Relaxed structures: amorphous Ta66Zn17Zr17 oxide

A learned potential made each cell by melting and quenching, and DFT then relaxed it at 0 K.

A cell of the glass, with its volume free (O67Ta20Zn5Zr6), relaxed in r2SCAN+rVV10:
98
Lattice="10.9367 0 0 0 10.9367 0 0 0 10.9367" pbc="T T T"
O 9.806 1.047 0.177
Ta 2.706 0.272 0.443
O 1.48 1.856 0.841
Zn 10.333 10.202 0.8
O 6.669 7.28 0.942
O 6.873 4.788 0.995
O 3.212 7.437 0.969
O 1.315 9.889 1.022
O 9.671 6.006 1.184
Zr 7.222 9.348 1.386
Ta 10.653 2.493 1.506
Ta 6.917 2.713 1.577
O 8.802 3.068 1.726
O 3.858 0.098 1.816
O 7.201 0.898 1.82
Zr 1.463 7.907 1.785
Ta 7.997 6.075 2.045
O 0.53 4.016 2.282
O 9.074 9.989 2.266
O 5.862 9.469 2.692
O 8.088 7.828 2.78
Zn 8.772 0.806 3.048
O 10.706 1.408 3.068
O 5.937 3.095 3.138
O 10.853 8 3.132
O 2.097 6.169 3.16
O 3.215 3.534 3.282
O 2.742 8.562 3.404
O 7.974 5.195 3.613
Zr 4.285 10.045 3.701
Ta 1.588 4.43 3.759
O 4.99 5.881 3.814
O 2.559 0.323 4.051
Zr 9.194 8.876 4.178
Ta 4.738 3.88 4.421
Ta 3.527 6.976 4.465
O 10.897 10.122 4.644
O 8.28 10.784 4.616
Zn 1.033 8.533 4.678
Ta 1.029 0.752 4.931
O 0.116 4.872 4.893
Zn 6.84 6.101 4.914
O 4.635 8.315 4.997
O 1.347 2.76 5.137
O 5.243 0.051 5.163
O 7.834 7.678 5.311
O 3.176 5.086 5.37
O 4.455 2.519 5.627
O 6.066 4.531 5.795
O 2.08 7.398 5.838
O 10.208 1.543 5.88
O 10.411 7.595 6.06
Ta 8.714 0.482 6.395
O 7.28 1.744 6.428
Ta 10.898 3.625 6.366
O 9.107 3.758 6.464
O 1.556 0.108 6.607
Ta 5.302 1.069 6.712
O 8.881 9.535 6.671
Ta 8.549 7.618 7.112
Zn 2.784 4.909 7.239
O 7.946 5.864 7.188
Zr 7.277 3.906 7.349
O 0.731 5.137 7.328
Ta 0.887 7.208 7.398
O 3.716 0.859 7.683
O 3.925 9.17 7.866
O 6.175 10.694 7.873
O 5.658 2.599 8.05
O 0.362 2.72 8.233
O 7.054 8.207 8.202
O 1.222 8.896 8.187
Ta 2.471 10.421 8.234
O 9.36 0.532 8.255
O 2.514 6.544 8.362
O 10.105 7.163 8.498
O 3.114 3.563 8.551
O 6.166 4.745 8.928
Ta 5.586 9.192 8.906
O 8.35 3.013 9.059
Ta 9.78 1.959 9.359
O 1.519 0.715 9.496
Ta 4.835 3.277 9.603
O 4.991 7.301 9.712
Ta 1.732 2.903 9.892
O 8.146 6.22 9.962
O 3.555 10.198 10.027
Zr 2.999 6.336 10.334
Ta 6.273 6.045 10.413
O 3.507 2.073 10.481
Ta 9.843 7.021 10.454
O 6.317 9.737 10.546
O 10.79 3.281 10.562
O 2.021 4.557 10.665
O 4.555 4.938 10.695
O 0.831 7.093 10.837
O 6.027 2.501 10.873
O 9.293 8.69 10.914

A cell of the glass, with its volume free (O71Ta22Zn6Zr5), relaxed in r2SCAN+rVV10:
104
Lattice="11.0323 0 0 0 11.0323 0 0 0 11.0323" pbc="T T T"
Ta 8.074 1.444 0.01
O 6.183 1.728 0.032
Ta 9.591 6.035 0.035
O 6.349 8.96 0.035
O 3.968 5.447 0.189
Zn 8.308 8.893 0.177
O 8.424 10.784 0.32
Zr 0.314 2.485 0.512
O 10.254 4.337 0.636
O 7.857 6.077 0.739
O 3.751 1.629 0.831
O 1.779 3.863 0.794
Ta 5.742 5.681 0.775
Ta 2.557 0.116 1.177
O 1.807 9.33 1.248
O 4.313 9.727 1.352
O 8.993 2.227 1.536
O 5.895 4.121 1.665
Ta 3.077 8.004 1.721
Zn 5.373 2.126 1.831
O 0.906 1.055 1.864
O 10.318 6.525 1.869
O 5.153 7.273 1.874
Ta 0.717 5.177 1.955
O 2.214 6.383 2.14
O 7.873 8.523 2.071
Ta 6.098 9.17 2.245
O 6.359 0 2.381
O 0.152 3.294 2.629
Zn 8.957 7.259 2.969
O 2.776 0.263 3.111
Ta 9.267 2.721 3.39
O 2.623 3.065 3.6
O 3.172 8.574 3.56
O 5.122 1.96 3.71
Ta 1.4 1.677 3.768
O 8.828 4.434 3.949
O 0.487 5.558 3.893
O 7.886 1.73 4.043
O 4.003 5.413 4.028
O 6.057 9.113 4.133
O 0.493 10.558 4.254
O 8.35 10.188 4.426
Zr 6.328 0.353 4.455
Ta 4.355 3.657 4.467
O 7.473 6.846 4.472
O 10.545 1.9 4.56
Zn 3.382 6.975 4.694
O 9.735 7.751 4.702
O 6.272 4.186 4.778
Zr 2.245 10.005 4.933
Zn 9.897 0.061 5.124
O 2.092 1.138 5.42
Ta 7.657 5.211 5.351
Ta 0.024 6.478 5.411
O 1.443 7.761 5.488
Ta 7.99 8.651 5.466
O 4.27 10.613 5.672
O 6.069 1.612 6.144
O 3.851 3.367 6.164
O 9.485 5.499 6.289
O 6.789 10.233 6.326
Zn 3.76 1.464 6.424
O 3.756 7.752 6.395
O 0.976 5.184 6.572
O 6.627 7.803 6.675
O 8.746 0.78 6.815
O 9.162 8.908 6.898
O 1.77 9.924 6.92
Zr 5.049 9.169 6.965
O 7.02 5.243 7.174
O 9.969 3.061 7.521
Ta 6.792 0.762 7.622
Zr 2.043 7.852 7.603
O 11.012 7.216 7.651
Ta 10.723 4.706 7.895
O 0.618 0.869 8.02
O 3.28 1.07 8.277
Ta 9.86 1.267 8.299
Ta 6.743 6.645 8.426
O 3.427 9.295 8.478
O 5.647 2.091 8.566
O 5.74 10.462 8.627
O 2.598 6.255 8.747
Ta 10 8.585 8.682
O 5.303 7.84 8.793
Ta 1.96 10.755 8.812
O 8.163 7.705 8.926
O 9.676 10.396 8.954
O 7.944 1.416 9.071
O 0.911 9.079 9.122
O 0.909 4.041 9.189
O 9.521 5.437 9.25
O 3.481 3.394 9.74
Ta 4.32 1.79 9.824
O 6.264 5.59 9.916
O 9.905 1.982 10.172
Ta 2.369 5.067 10.162
Ta 4.697 9.174 10.164
O 3.548 10.802 10.318
O 1.419 0.779 10.545
O 9.896 7.962 10.586
O 3.506 7.914 10.811
O 0.912 6.052 11.006

A cell of the glass, with its volume free (O70Ta22Zn5Zr5), relaxed in r2SCAN+rVV10:
102
Lattice="10.9944 0 0 0 10.9944 0 0 0 10.9944" pbc="T T T"
Ta 6.293 1.561 0.168
O 10.369 8.491 0.163
Zn 1.352 8.28 0.382
O 10.346 0.571 0.485
O 2.626 1.047 0.46
O 0.215 2.993 0.525
Ta 4.691 4.438 0.621
O 10.17 5.627 0.564
O 5.36 6.209 0.648
Ta 6.551 9.412 0.848
O 7.922 1.807 1.177
O 4.891 2.476 1.222
Ta 1.053 4.901 1.173
Zn 1.003 0.489 1.384
O 1.495 6.64 1.416
O 5.812 0.04 1.55
Ta 9.436 2.878 1.51
O 2.869 4.183 1.471
O 8.53 9.662 1.7
O 1.609 9.665 1.842
Zn 3.206 2.216 1.953
O 6.643 8.171 2.334
O 8.306 4.123 2.404
O 3.761 7.862 2.458
O 5.367 4.68 2.614
O 0.047 4.249 2.691
O 1.764 1.538 2.849
O 10.052 1.817 3.028
Zr 5.403 6.77 2.972
O 9.116 7.013 3.049
Ta 2.857 9.281 3.155
O 6.423 2.095 3.478
Ta 8.678 8.748 3.464
O 4.064 10.675 3.462
Zn 9.748 5.345 3.676
Ta 6.779 3.968 3.812
O 7.326 10.355 3.844
O 10.364 9.317 3.939
Ta 5.849 0.369 3.951
Ta 0.55 1.9 4.258
O 6.793 5.909 4.292
O 2.779 5.787 4.663
O 2.054 8.71 4.741
O 5.197 7.885 4.81
O 1.97 3.145 4.895
O 8.415 3.879 4.922
O 0.876 0.261 5.016
O 7.886 8.363 5.177
O 5.618 3.664 5.317
O 10.924 5.29 5.391
Zn 3.635 7.181 5.724
Ta 0.396 9.447 5.693
O 5.448 0.469 5.756
O 10.659 2.654 5.819
Ta 1.809 4.754 5.791
Ta 6.739 7.157 6.038
O 8.111 1.341 6.236
O 10.663 7.734 6.281
O 5.204 5.969 6.447
O 9.762 10.222 6.363
Ta 8.937 2.964 6.514
O 8.35 6.103 6.554
Ta 10.155 6.134 7.049
Ta 5.203 4.142 7.102
O 3.208 4.546 7.246
O 2.377 7.052 7.179
O 1.385 9.627 7.263
O 7.175 3.544 7.361
Ta 8.851 0.111 7.675
O 4.624 2.439 7.722
O 0.862 5.033 7.681
Zr 5.467 0.636 7.81
O 6.599 7.773 7.817
O 7.114 10.502 7.936
O 9.438 4.253 8.092
O 9.696 1.79 8.211
O 3.822 10.476 8.173
Zr 2.719 8.691 8.428
O 5.936 4.984 8.765
O 10.075 6.875 8.84
Ta 2.485 5.723 8.865
O 4.1 7.023 8.945
O 1.519 1.839 9.059
O 9.663 10.12 9.098
O 7.018 1.964 9.327
Ta 7.572 3.895 9.265
Zr 10.957 3.152 9.439
Zr 6.02 7.05 9.626
Ta 2.826 0.615 9.69
O 1.719 7.31 9.655
O 4.787 0.923 9.968
O 3.72 4.669 10.01
O 7.829 5.768 10.011
O 2.057 9.902 10.016
O 1.22 4.75 10.113
O 9.077 3.359 10.466
Ta 9.338 6.891 10.534
O 7.803 8.172 10.677
O 5.292 8.773 10.658
O 7.462 10.767 10.663
O 6.381 3.65 10.91
Ta 9.335 10.14 10.955

A cell of the glass, with its volume free (O68Ta20Zn6Zr6), relaxed in r2SCAN+rVV10:
100
Lattice="10.8528 0 0 0 10.8528 0 0 0 10.8528" pbc="T T T"
O 6.57 0.629 0.073
O 4.805 4.191 0.15
Ta 6.841 5.495 0.2
O 8.495 6.354 0.364
O 4.062 1.522 0.62
O 2.991 6.725 0.66
Ta 7.543 9.977 0.687
O 9.439 9.561 0.752
O 10.802 1.861 1.015
Ta 3.09 0.074 1.611
O 6.402 2.841 1.664
Ta 0.194 3.774 1.716
Zr 3.896 5.132 1.683
Zn 10.398 0.133 1.839
O 5.962 5.776 1.81
Zn 9.868 7.095 1.757
O 8.394 0.641 1.876
O 2.096 4.014 1.853
O 6.721 9.172 2.094
O 1.398 9.983 2.108
O 9.034 3.539 2.263
O 10.65 5.431 2.529
O 4.288 10.002 2.61
Ta 7.756 2.141 2.729
O 2.535 1.497 2.778
O 4.217 3.74 3.183
O 10.107 8.484 3.151
O 4.188 6.381 3.423
O 8.483 6.385 3.454
O 0.405 3.037 3.575
Zn 6.423 5.943 3.684
O 10.734 0.273 3.873
Ta 2.508 3.053 3.87
O 1.812 7.715 3.857
Ta 0.836 9.336 3.895
O 6.497 1.358 3.98
Zr 5.734 9.389 4.019
Zr 9.268 4.631 4.1
O 7.19 4.173 4.187
O 8.844 2.019 4.361
Zn 5.607 3.085 4.502
O 2.209 4.912 4.519
O 6.554 7.658 4.486
O 7.725 9.846 4.63
Zr 8.667 7.949 4.74
Ta 3.001 6.586 4.809
O 2.282 10.319 4.936
Ta 10.594 1.679 5.183
O 3.939 2.366 5.187
O 4.183 8.409 5.234
O 1.654 1.93 5.426
O 5.068 10.839 5.534
O 10.004 6.002 5.579
O 10.596 8.828 5.583
Zr 7.627 0.722 5.729
O 10.084 3.542 5.828
Ta 3.338 0.657 5.975
O 4.238 6.165 6.347
O 9.599 0.717 6.407
O 2.085 7.763 6.544
O 7.268 2.473 6.664
O 8.197 7.671 6.689
O 1.663 4.604 6.98
Ta 10.591 4.962 7.09
Ta 3.898 8.353 7.104
Ta 0.389 8.589 7.379
O 1.05 10.343 7.364
O 7.234 10.415 7.425
O 6.609 4.852 7.585
O 3.607 10.133 7.615
O 2.941 1.678 7.676
O 5.724 7.955 7.676
Ta 5.089 5.782 8.036
O 0.195 6.608 8.117
Ta 7.571 8.767 8.069
O 0.277 3.138 8.247
Ta 7.54 3.241 8.33
O 4.06 4.26 8.349
O 9.074 4.728 8.298
Ta 2.292 3.482 8.391
O 9.582 8.905 8.422
O 3.496 7.094 8.68
Zr 2.111 0.13 9.046
O 5.926 2.372 8.951
O 8.867 2.053 9.144
O 1.47 8.674 9.168
O 1.922 4.977 9.656
O 5.923 6.382 9.725
O 0.151 0.26 9.753
O 1.833 2.156 9.827
Ta 10.61 2.134 9.889
Zn 9.864 5.739 9.898
Ta 1.977 6.828 9.985
O 7.305 8.877 9.987
Zn 10.553 9.076 10.175
O 7.348 3.847 10.327
O 10.504 4.029 10.726
O 2.92 10.23 10.701
Ta 5.59 2.349 10.848
O 0.218 7.096 10.851

A cell of the glass, with its volume free (O70Ta22Zn5Zr5), relaxed in r2SCAN+rVV10:
102
Lattice="11.2326 0 0 0 11.2326 0 0 0 11.2326" pbc="T T T"
Ta 8.736 6.687 0.147
O 5.746 7.615 0.105
Zr 2.516 0.133 0.153
O 6.479 10.743 0.175
Ta 4.726 3.665 0.307
O 1.463 6.181 0.292
O 1.685 9.601 0.704
O 8.171 2.247 0.783
Ta 2.246 7.845 0.916
O 11.147 1.166 0.967
Ta 9.252 0.887 1.185
O 5.024 5.33 1.17
O 4.23 11.077 1.545
O 2.364 1.458 1.623
O 9.935 6.219 1.702
O 4.687 2.673 1.851
Zn 0.509 5.518 1.875
O 7.582 6.646 1.947
Ta 5.559 7.018 1.957
O 3.74 7.694 1.975
Ta 6.139 10.652 2.007
O 8.163 10.845 2.313
O 0.55 3.767 2.397
O 1.177 7.407 2.64
O 6.028 8.891 2.6
Ta 0.637 1.946 2.664
Ta 3.899 1.278 3.035
O 9.855 1.737 2.957
O 5.841 0.806 3.235
Ta 8.809 5.864 3.319
O 0.832 11.214 3.26
O 8.612 4.1 3.473
O 2.347 2.287 3.797
O 5.704 6.565 3.816
Zn 8.755 10.06 4.012
O 3.614 10.939 4.124
O 10.59 9.203 4.196
O 10.532 6.248 4.292
Ta 0.612 7.746 4.442
Zr 9.346 2.452 4.847
O 0.239 1.952 4.882
O 4.359 2.211 4.958
O 8.166 6.614 4.978
Ta 0.297 11.02 5.005
O 9.592 0.219 5.097
O 1.629 9.315 5.133
O 7.407 9.272 5.05
O 7.383 2.1 5.168
Ta 6.306 7.822 5.198
O 4.563 8.679 5.384
O 1.899 6.738 5.51
Ta 5.872 2.887 5.827
Ta 3.409 10.092 5.799
Zr 2.161 2.455 5.888
O 9.676 4.231 5.91
O 1.982 0.412 5.97
O 6.134 4.706 6.031
O 2.997 4.313 6.161
Ta 9.768 6.106 6.423
O 10.89 7.696 6.411
O 9.494 1.867 6.919
O 6.321 7.256 6.92
O 11.108 10.339 6.925
O 4.606 11.114 6.954
Ta 2.673 5.917 7.109
Zn 9.306 11.213 7.186
O 0.76 2.782 7.516
O 2.601 9.442 7.536
O 5.74 2.522 7.628
O 8.531 6.595 7.663
Ta 0.841 8.892 7.698
Zr 6.839 5.45 7.813
O 4.025 6.923 7.832
O 3.202 2.086 7.941
O 10.721 5.239 7.903
Ta 9.991 3.246 8.125
O 8.177 4.026 8.193
O 1.356 7.015 8.165
Ta 4.842 0.966 8.448
O 8.73 9.986 8.48
O 2.335 4.804 8.682
O 6.623 0.413 8.891
O 5.918 9.012 9.092
Ta 1.851 2.799 9.208
O 5.667 5.777 9.424
O 0.439 9.188 9.447
O 9.458 2.269 9.553
Zr 0.632 5.754 9.621
Ta 4.92 7.509 9.603
Ta 7.347 10.136 9.797
O 0.264 3.784 9.852
O 3.997 0.294 9.971
O 1.482 1.15 9.977
Zn 9.97 9.443 10.071
Zn 7.884 3.197 10.317
O 5.935 2.937 10.396
O 10.313 6.805 10.361
O 3.252 7.825 10.477
O 3.098 3.328 10.682
O 8.032 5.181 10.716
O 8.221 8.402 10.677
O 9.021 10.893 10.923

A cell of the glass, with its volume free (O67Ta20Zn5Zr6), relaxed in r2SCAN+rVV10:
98
Lattice="10.8582 0 0 0 10.8582 0 0 0 10.8582" pbc="T T T"
Zr 4.552 0.722 0.034
Zr 6.881 3.278 0.088
O 3.05 7.72 0.401
O 2.608 10.254 0.392
O 3.105 2.221 0.663
O 0.498 5.561 0.701
O 5.302 9.677 0.75
Zn 8.172 0.745 0.792
O 6.288 1.444 0.831
O 10.844 2.986 0.761
O 6.198 5.002 0.89
O 7.11 7.823 1.094
O 8.542 4.135 1.386
Ta 7.663 6.03 1.398
O 0.052 10.338 1.424
Ta 10.408 4.456 1.862
Zr 3.725 8.99 1.886
O 3.991 0.332 2.148
O 9.482 6.216 2.335
O 4.666 7.194 2.358
O 8.978 1.214 2.467
Ta 2.846 1.785 2.548
O 3.436 3.539 2.949
Ta 10.336 0.076 3.119
O 1.138 1.251 3.106
O 2.123 8.969 3.131
O 6.535 3.069 3.304
O 7.184 6.168 3.265
O 9.19 9.394 3.381
O 0.387 4.389 3.581
O 4.825 9.22 3.75
Zn 7.846 1.883 3.997
Ta 5.53 7.209 3.976
Zr 8.975 7.285 4.016
O 0.364 7.202 4.072
Ta 4.971 3.44 4.159
O 3.914 1.52 4.315
O 6.499 0.491 4.518
O 5.08 5.312 4.529
O 7.125 8.142 4.544
Ta 1.493 8.735 4.835
Zn 7.811 9.927 4.79
O 9.47 1.163 4.947
O 0.255 10.121 4.934
Ta 4.777 10.687 4.98
Ta 0.757 5.516 5.145
O 9.482 5.758 5.337
O 2.572 4.941 5.444
O 4.229 7.374 5.425
O 2.897 9.822 5.714
O 9.388 8.272 5.814
O 5.276 3.027 5.917
O 1.537 7.246 6.152
O 5.744 9.499 6.229
Ta 4 5.822 6.466
Ta 10.144 0.611 6.693
O 0.21 4.553 6.667
O 8.233 10.381 6.724
O 1.146 0.98 6.767
O 7.962 3.769 6.76
O 4.595 0.594 6.9
O 5.71 5.423 7.094
Ta 9.209 4.986 7.192
Zr 2.699 0.11 7.578
O 8.176 6.58 7.609
Ta 9.019 8.498 7.552
Ta 6.378 10.586 7.651
Zr 5.993 3.315 7.769
O 6.877 1.494 7.876
O 9.803 1.973 7.887
O 10.336 9.891 7.878
O 3.793 3.975 7.965
O 3.581 6.888 7.983
Zn 1.57 7.767 7.996
O 10.423 7.254 8.203
O 7.295 8.868 8.501
Zn 6.607 6.212 8.681
O 1.958 9.504 8.77
O 9.933 4.571 9.061
O 3.181 1.233 9.176
O 7.009 4.357 9.224
O 1.346 3.267 9.321
O 5.434 10.338 9.318
O 1.671 6.346 9.411
Ta 3.182 3.209 9.576
Ta 10.386 2.62 9.704
O 5.178 2.606 9.764
O 5.46 7.236 9.824
O 0.25 0.809 9.909
Ta 3.552 6.55 9.968
Ta 10.611 6.481 10.034
O 8.615 2.251 10.368
Ta 6.61 8.91 10.474
Ta 0.919 10.026 10.543
O 3.609 4.812 10.624
O 8.798 6.436 10.6
O 0.093 8.295 10.555
O 8.053 10.018 10.693
